Relaxed crystal structures

CrMnB2 (Amm2), relaxed in PBEsol:
{"group": "Amm2", "cell": {"a": 2.873, "b": 2.946, "c": 7.664}, "sites": [["Cr", "2a", 0, 0, 0], ["Mn", "2b", 0.5, 0, 0.2855], ["B", "2a", 0, 0, 0.7108], ["B", "2b", 0.5, 0, 0.5757]]}
